Relaxed structures: NiAl3 with Fe on 2 of 8 Ni sites and In on 10 of 24 Al sites

The cell and atoms relaxed within their starting symmetry. The learned potential PET-MAD chose the sites of any additives.

The crystal (Al14Fe2In10Ni6), relaxed in r2SCAN:
{"group": "Cm", "cell": {"a": 10.101, "b": 14.819, "c": 8.612, "beta": 125.17}, "sites": [["Al", "4b", 0.0087, 0.3411, 0.1625], ["Al", "4b", 0.0204, 0.1555, 0.1578], ["Al", "4b", 0.2334, 0.0967, 0.8317], ["Al", "4b", 0.2341, 0.4037, 0.8343], ["Al", "4b", 0.3519, 0.0952, 0.3346], ["Al", "4b", 0.3996, 0.1543, 0.6731], ["Al", "4b", 0.4026, 0.3453, 0.6778], ["Fe", "4b", 0.3474, 0.2499, 0.8705], ["In", "2a", 0.0662, 0.5, 0.9781], ["In", "2a", 0.0873, 0, 0.9952], ["In", "2a", 0.1628, 0.5, 0.4913], ["In", "2a", 0.1642, 0, 0.4857], ["In", "4b", 0.0897, 0.255, 0.5175], ["In", "4b", 0.1684, 0.2493, 0.004], ["In", "4b", 0.3449, 0.3987, 0.3221], ["Ni", "2a", 0.4053, 0, 0.1322], ["Ni", "2a", 0.4092, 0.5, 0.1213], ["Ni", "2a", 0.4776, 0, 0.6291], ["Ni", "2a", 0.4827, 0.5, 0.6417], ["Ni", "4b", 0.2715, 0.2425, 0.3768]]}
